Relaxed structures: Im-3m Ta(100) on Pna21 ZnSiN2(010)

5 cells of Ta(100) on 2 of ZnSiN2(010), with [012] along [101]; the film is strained by +0.4% and −3.6% in the plane and +2.5% along its normal. The learned potential PET-MAD placed the film on the substrate, for up to three pairs of terminations. DFT then relaxed up to 6 Å on each side of the interface, with the rest of the substrate held and the rest of the film rigid, and the same atoms of each slab alone.

The interface (N48Si24Ta35Zn24), relaxed in r2SCAN+rVV10:
131
Lattice="5.0186 5.2289 0 -5.0186 5.2289 0 0 0 43.2" pbc="T T F"
N -1.998 2.119 6.998
N -1.998 7.348 6.998
Zn -0.121 2.077 7.29
Zn -0.121 7.306 7.29
N -4.219 5.558 7.397
N 0.799 5.558 7.397
Si -2.594 5.904 7.504
Si 2.425 5.904 7.504
N -1.724 4.924 8.588
N 3.295 4.924 8.588
Zn -2.519 3.094 8.68
Zn 2.499 3.094 8.68
Si 0.018 4.845 8.752
Si 0.018 10.074 8.752
N 0.479 3.181 8.927
N 0.479 8.41 8.927
N 0.472 0.561 10.168
N 0.472 5.79 10.168
Si -0.008 2.239 10.325
Si -0.008 7.468 10.325
Zn -2.51 5.676 10.369
Zn 2.509 5.676 10.369
N -1.747 2.33 10.472
N -1.747 7.559 10.472
N 0.766 2.91 11.723
N 0.766 8.138 11.723
Si -2.514 2.994 11.877
Si 2.505 2.994 11.877
Zn 0 4.793 11.885
Zn 0 10.021 11.885
N -2.033 4.665 12.048
N 2.985 4.665 12.048
N -2.033 7.28 13.274
N 2.985 7.28 13.274
Zn 0 2.178 13.445
Si -2.513 5.609 13.441
Si 2.506 5.609 13.441
Zn 0 7.407 13.445
N -4.248 5.52 13.605
N 0.771 5.52 13.605
N -1.739 4.938 14.839
N 3.28 4.938 14.839
Zn -2.509 3.051 14.999
Zn 2.51 3.051 14.999
Si -0.003 4.849 15.003
Si -0.003 10.078 15.003
N 0.476 3.178 15.17
N 0.476 8.407 15.17
N 0.476 0.563 16.396
N 0.476 5.792 16.396
Si -0.003 2.235 16.563
Zn -2.509 5.665 16.567
Zn 2.51 5.665 16.567
Si -0.003 7.463 16.563
N -1.739 2.323 16.727
N -1.739 7.552 16.727
N 0.771 2.906 17.961
N 0.771 8.134 17.961
Si -2.513 2.994 18.125
Si 2.506 2.994 18.125
Zn 0 4.792 18.121
Zn 0 10.021 18.121
N -2.033 4.665 18.292
N 2.985 4.665 18.292
N -2.02 7.277 19.505
N 2.984 7.284 19.522
Zn 0 2.181 19.709
Si -2.504 5.608 19.696
Si 2.503 5.612 19.672
Zn 0.01 7.405 19.691
N -4.24 5.527 19.836
N 0.766 5.508 19.856
N 3.298 4.925 21.043
N -1.745 4.947 21.111
Zn 2.474 3.053 21.181
Si 0.014 10.096 21.241
Zn -2.49 3.076 21.256
Si -0.012 4.831 21.267
N 0.5 8.419 21.423
N 0.464 3.168 21.458
N 0.478 0.591 22.63
N 0.495 5.772 22.634
Zn 2.521 5.783 22.643
Si -0.028 7.408 22.746
N -1.751 7.494 22.827
Si 0.007 2.27 22.91
N -1.749 2.39 23.023
Zn -2.492 5.587 22.969
Si 2.649 3.073 24.195
Zn -0.08 10 24.245
N 0.871 2.95 24.286
N 2.893 4.803 24.337
N 0.61 7.986 24.256
Si -2.641 2.884 24.468
Zn 0.697 5.051 24.641
N -2.404 4.598 24.747
Ta 3.236 5.895 26.086
Ta -0.281 7.326 26.158
Ta -1.094 3.879 26.316
Ta -3.721 5.184 26.375
Ta 1.77 2.734 26.463
Ta 0.996 5.097 27.797
Ta 1.939 8.122 27.938
Ta -1.034 9.245 27.991
Ta -0.091 1.885 28.129
Ta -1.953 6.068 28.121
Ta 1.992 2.981 29.702
Ta -1.013 3.989 29.682
Ta -4.039 5.023 29.711
Ta 2.963 6.069 29.666
Ta -0.014 7.142 29.662
Ta -0.015 1.908 31.388
Ta 0.989 5.045 31.388
Ta -2.022 6.091 31.388
Ta 1.993 8.182 31.388
Ta -1.019 9.228 31.388
Ta 1.99 2.952 33.098
Ta -1.021 3.998 33.098
Ta -4.032 5.044 33.098
Ta 2.994 6.09 33.098
Ta -0.017 7.135 33.098
Ta -0.019 1.907 34.79
Ta 0.985 5.044 34.79
Ta -2.026 6.09 34.79
Ta 1.989 8.181 34.79
Ta -1.023 9.227 34.79
Ta 1.988 2.954 36.284
Ta -1.024 3.999 36.284
Ta -4.035 5.045 36.284
Ta 2.991 6.091 36.284
Ta -0.02 7.137 36.284

The strained slab of Im-3m Ta(100) alone (Ta35), relaxed in r2SCAN+rVV10:
35
Lattice="5.0186 5.2289 0 -5.0186 5.2289 0 0 0 23.04" pbc="T T F"
Ta 2.019 2.932 6.616
Ta -0.992 3.978 6.616
Ta -4.003 5.023 6.616
Ta 3.023 6.069 6.616
Ta 0.012 7.115 6.616
Ta 0.013 1.886 8.102
Ta 1.016 5.024 8.102
Ta -1.995 6.069 8.102
Ta 2.02 8.161 8.102
Ta -0.991 9.207 8.102
Ta 2.021 2.932 9.771
Ta -0.99 3.978 9.771
Ta -4.001 5.024 9.771
Ta 3.025 6.069 9.771
Ta 0.014 7.115 9.771
Ta 0.014 1.886 11.517
Ta 1.018 5.023 11.517
Ta -1.993 6.069 11.517
Ta 2.022 8.161 11.517
Ta -0.989 9.206 11.517
Ta 2.02 2.93 13.227
Ta -0.992 3.976 13.227
Ta -4.003 5.022 13.227
Ta 3.023 6.068 13.227
Ta 0.012 7.114 13.227
Ta 0.011 1.885 14.919
Ta 1.014 5.022 14.919
Ta -1.997 6.068 14.919
Ta 2.018 8.159 14.919
Ta -0.993 9.205 14.919
Ta 2.017 2.932 16.413
Ta -0.994 3.977 16.413
Ta -4.006 5.023 16.413
Ta 3.021 6.069 16.413
Ta 0.009 7.115 16.413

The interface (N48Si24Ta35Zn24), relaxed in r2SCAN+rVV10:
131
Lattice="5.0186 5.2289 0 -5.0186 5.2289 0 0 0 43.2" pbc="T T F"
N 0.751 2.886 7.018
N 0.751 8.115 7.018
Zn -0.104 4.562 7.33
Zn -0.104 9.791 7.33
N -2.015 4.673 7.402
N 3.003 4.673 7.402
Si -2.733 3.154 7.502
Si 2.286 3.154 7.502
N -2.016 7.276 8.589
N 3.003 7.276 8.589
Zn -0.007 2.131 8.696
Zn -0.007 7.36 8.696
Si -2.521 5.614 8.759
Si 2.498 5.614 8.759
N -4.255 5.513 8.934
N 0.764 5.513 8.934
N -1.745 4.958 10.182
N 3.273 4.958 10.182
Si -0.004 4.846 10.344
Si -0.004 10.075 10.344
Zn -2.512 3.071 10.37
Zn 2.506 3.071 10.37
N 0.473 3.169 10.491
N 0.473 8.397 10.491
N 0.478 0.561 11.734
N 0.478 5.79 11.734
Si 0 2.233 11.89
Zn -2.51 5.668 11.909
Zn 2.509 5.668 11.909
Si 0 7.462 11.89
N -1.739 2.323 12.057
N -1.739 7.552 12.057
N 0.771 2.906 13.291
N 0.771 8.134 13.291
Si -2.513 2.994 13.455
Si 2.506 2.994 13.455
Zn 0 4.792 13.451
Zn 0 10.021 13.451
N -2.033 4.665 13.623
N 2.985 4.665 13.623
N -2.033 7.28 14.848
N 2.985 7.28 14.848
Zn 0 2.178 15.019
Si -2.513 5.609 15.015
Si 2.506 5.609 15.015
Zn 0 7.407 15.019
N -4.248 5.52 15.179
N 0.771 5.52 15.179
N -1.739 4.938 16.413
N 3.28 4.938 16.413
Zn -2.509 3.051 16.573
Zn 2.51 3.051 16.573
Si -0.003 4.849 16.578
Si -0.003 10.078 16.578
N 0.476 3.178 16.745
N 0.476 8.407 16.745
N 0.476 0.563 17.97
N 0.476 5.792 17.97
Si -0.003 2.235 18.137
Zn -2.509 5.665 18.142
Zn 2.51 5.665 18.142
Si -0.003 7.463 18.137
N -1.739 2.323 18.301
N -1.739 7.552 18.301
N 0.771 2.916 19.53
N 0.771 8.133 19.537
Si -2.508 2.989 19.71
Si 2.505 3.001 19.694
Zn 0.024 4.804 19.732
Zn -0.02 10.012 19.664
N -2.009 4.658 19.843
N 2.963 4.679 19.88
N -2.027 7.268 21.068
N 2.979 7.292 21.122
Zn -0.022 2.176 21.22
Si -2.495 5.593 21.227
Si 2.502 5.624 21.301
Zn 0 7.386 21.254
N -4.233 5.514 21.359
N 0.773 5.541 21.515
N -1.75 4.919 22.635
N 3.316 4.902 22.642
Zn 2.476 3.078 22.729
Si 0.021 10.003 22.704
N 0.464 3.197 22.921
Si -0.023 4.891 22.928
Zn -2.495 2.998 22.968
N 0.479 8.358 22.972
N -4.562 5.688 24.127
Si 0.061 2.191 24.252
Zn -2.583 5.723 24.261
N 0.233 5.824 24.439
Si -0.128 7.572 24.445
N -1.874 7.648 24.484
N -1.685 2.164 24.637
Zn 3.301 5.312 24.704
Ta 2.288 3.187 26.154
Ta -4.213 4.584 26.158
Ta 1.629 6.686 26.168
Ta -1.073 5.32 26.287
Ta -0.653 2.544 26.534
Ta 3.569 5.411 27.825
Ta -0.459 7.598 27.859
Ta -3.435 6.482 27.99
Ta -2.54 3.433 28.14
Ta 0.636 4.488 28.133
Ta 2.568 3.364 29.642
Ta -0.459 2.307 29.7
Ta -1.452 5.513 29.713
Ta 1.548 6.557 29.685
Ta 0.504 9.676 29.658
Ta -2.483 3.379 31.378
Ta 0.529 4.424 31.378
Ta 3.54 5.47 31.378
Ta -3.486 6.516 31.378
Ta -0.475 7.562 31.378
Ta -0.473 2.332 33.087
Ta 2.538 3.377 33.087
Ta -1.477 5.469 33.087
Ta 1.534 6.515 33.087
Ta 0.531 9.652 33.087
Ta -2.479 3.377 34.779
Ta 0.532 4.423 34.779
Ta 3.544 5.469 34.779
Ta -3.483 6.515 34.779
Ta -0.471 7.56 34.779
Ta -0.47 2.333 36.273
Ta 2.541 3.378 36.273
Ta -1.474 5.47 36.273
Ta 1.537 6.516 36.273
Ta 0.534 9.653 36.273
